Relaxed surfaces of Ti13N7Sn8 (R3m)

Miller indices refer to the conventional cell with roughly a = 3.1 Å, c = 146.3 Å. A slab's termination, or an adsorbate's site, needn't be the most stable one. Unless it was free, the lattice is the bulk crystal's, which may come from another functional.

A (0001) slab (7 N, 8 Sn and 13 Ti atoms), relaxed in r2SCAN with the first 23 atoms held:
28
Lattice="3.1196 0 0 -1.5598 2.7017 0 0 0 61.0514" pbc="T T F"
Ti 0 1.801 12.778
N 1.56 0.901 13.874
Ti 0 0 14.998
Sn 0 1.801 17.291
Ti 0 0 19.594
N 1.56 0.901 20.686
Ti 0 1.801 21.781
Sn 0 0 24.086
Ti 0 1.801 26.391
N 1.56 0.901 27.487
Ti 0 0 28.579
Sn 0 1.801 30.886
Ti 0 0 33.187
N 1.56 0.901 34.249
Ti 0 1.801 35.465
N 0 0 36.681
Ti 1.56 0.901 37.743
Sn 0 1.801 40.045
Ti 1.56 0.901 42.353
N 0 0 43.442
Ti 0 1.801 44.535
Sn 1.56 0.901 46.836
Ti 0 1.801 49.129
Sn 0 0 7.503
Sn 0 0 10.471
N 0 0 50.24
Ti 1.56 0.901 51.3
Sn 0 1.801 53.791
